Relaxed crystal structures

CsNd2CuSe4 (Cmcm), relaxed in r2SCAN:
{"group": "Cmcm", "cell": {"a": 4.257, "b": 14.939, "c": 14.718}, "sites": [["Cs", "4c", 0, 0.1055, 0.25], ["Nd", "8f", 0, 0.3654, 0.0611], ["Cu", "4c", 0, 0.8344, 0.25], ["Se", "4a", 0, 0, 0], ["Se", "4c", 0, 0.4205, 0.25], ["Se", "8f", 0, 0.2591, 0.6112]]}

RbNd2CuS4 (Cmcm), relaxed in r2SCAN:
{"group": "Cmcm", "cell": {"a": 4.087, "b": 14.116, "c": 14.039}, "sites": [["Rb", "4c", 0, 0.1056, 0.25], ["Nd", "8f", 0, 0.3653, 0.0612], ["Cu", "4c", 0, 0.8352, 0.25], ["S", "4a", 0, 0, 0], ["S", "4c", 0, 0.4236, 0.25], ["S", "8f", 0, 0.2603, 0.6136]]}

RbNa2CuCl4 (Cmcm), relaxed in r2SCAN:
{"group": "Cmcm", "cell": {"a": 4.021, "b": 13.84, "c": 13.936}, "sites": [["Rb", "4c", 0, 0.1095, 0.25], ["Na", "8f", 0, 0.371, 0.0509], ["Cu", "4c", 0, 0.8359, 0.25], ["Cl", "4a", 0, 0, 0], ["Cl", "4c", 0, 0.4237, 0.25], ["Cl", "8f", 0, 0.2592, 0.6143]]}

CsAc2CuS4 (Cmcm), relaxed in r2SCAN:
{"group": "Cmcm", "cell": {"a": 4.307, "b": 15.017, "c": 14.594}, "sites": [["Cs", "4c", 0, 0.1019, 0.25], ["Ac", "8f", 0, 0.3655, 0.0592], ["Cu", "4c", 0, 0.8286, 0.25], ["S", "4a", 0, 0, 0], ["S", "4c", 0, 0.4133, 0.25], ["S", "8f", 0, 0.2573, 0.6149]]}

CsAc2CuTeS3 (Cmcm), relaxed in r2SCAN:
{"group": "Cmcm", "cell": {"a": 4.49, "b": 15.674, "c": 14.776}, "sites": [["Cs", "4c", 0, 0.0955, 0.25], ["Ac", "8f", 0, 0.3534, 0.065], ["Cu", "4c", 0, 0.8194, 0.25], ["Te", "4a", 0, 0, 0], ["S", "4c", 0, 0.4036, 0.25], ["S", "8f", 0, 0.2592, 0.6154]]}

CsAc2CuSeS3 (Cmcm), relaxed in r2SCAN:
{"group": "Cmcm", "cell": {"a": 4.374, "b": 15.231, "c": 14.649}, "sites": [["Cs", "4c", 0, 0.0992, 0.25], ["Ac", "8f", 0, 0.3612, 0.0612], ["Cu", "4c", 0, 0.8255, 0.25], ["Se", "4a", 0, 0, 0], ["S", "4c", 0, 0.4101, 0.25], ["S", "8f", 0, 0.258, 0.6152]]}

CsLa2CuTeS3 (Cmcm), relaxed in r2SCAN:
{"group": "Cmcm", "cell": {"a": 4.347, "b": 15.29, "c": 14.453}, "sites": [["Cs", "4c", 0, 0.0961, 0.25], ["La", "8f", 0, 0.3528, 0.0655], ["Cu", "4c", 0, 0.8225, 0.25], ["Te", "4a", 0, 0, 0], ["S", "4c", 0, 0.4036, 0.25], ["S", "8f", 0, 0.2592, 0.6128]]}

RbAc2CuSeS3 (Cmcm), relaxed in PBEsol:
{"group": "Cmcm", "cell": {"a": 4.288, "b": 14.835, "c": 14.361}, "sites": [["Rb", "4c", 0, 0.0995, 0.25], ["Ac", "8f", 0, 0.3607, 0.0617], ["Cu", "4c", 0, 0.8306, 0.25], ["Se", "4a", 0, 0, 0], ["S", "4c", 0, 0.4178, 0.25], ["S", "8f", 0, 0.2609, 0.6188]]}

RbAc2CuSeS3 (Cmcm), relaxed in r2SCAN:
{"group": "Cmcm", "cell": {"a": 4.359, "b": 14.974, "c": 14.582}, "sites": [["Rb", "4c", 0, 0.1002, 0.25], ["Ac", "8f", 0, 0.3611, 0.0622], ["Cu", "4c", 0, 0.8284, 0.25], ["Se", "4a", 0, 0, 0], ["S", "4c", 0, 0.4168, 0.25], ["S", "8f", 0, 0.2604, 0.6178]]}

RbAc2CuSeS3 (Ama2), no spin, relaxed in r2SCAN:
{"group": "Ama2", "cell": {"a": 14.506, "b": 14.951, "c": 4.444}, "sites": [["Rb", "4b", 0.25, 0.0988, 0], ["Ac", "8c", 0.0632, 0.3623, 0.0143], ["Cu", "4b", 0.25, 0.8165, 0.103], ["Se", "4a", 0, 0, 0.0123], ["S", "4b", 0.25, 0.4233, -0.0299], ["S", "8c", 0.6166, 0.2599, 0.0143]]}

KLa2CuTeS3 (Cmcm), relaxed in PBEsol:
{"group": "Cmcm", "cell": {"a": 4.256, "b": 14.714, "c": 14.058}, "sites": [["K", "4c", 0, 0.0946, 0.25], ["La", "8f", 0, 0.3522, 0.0664], ["Cu", "4c", 0, 0.8297, 0.25], ["Te", "4a", 0, 0, 0], ["S", "4c", 0, 0.4155, 0.25], ["S", "8f", 0, 0.2636, 0.6178]]}

CsBi2CuS4 (Cmcm), relaxed in r2SCAN:
{"group": "Cmcm", "cell": {"a": 4.081, "b": 14.23, "c": 14.441}, "sites": [["Cs", "4c", 0, 0.1027, 0.25], ["Bi", "8f", 0, 0.3652, 0.0563], ["Cu", "4c", 0, 0.8385, 0.25], ["S", "4a", 0, 0, 0], ["S", "4c", 0, 0.4075, 0.25], ["S", "8f", 0, 0.2569, 0.6076]]}
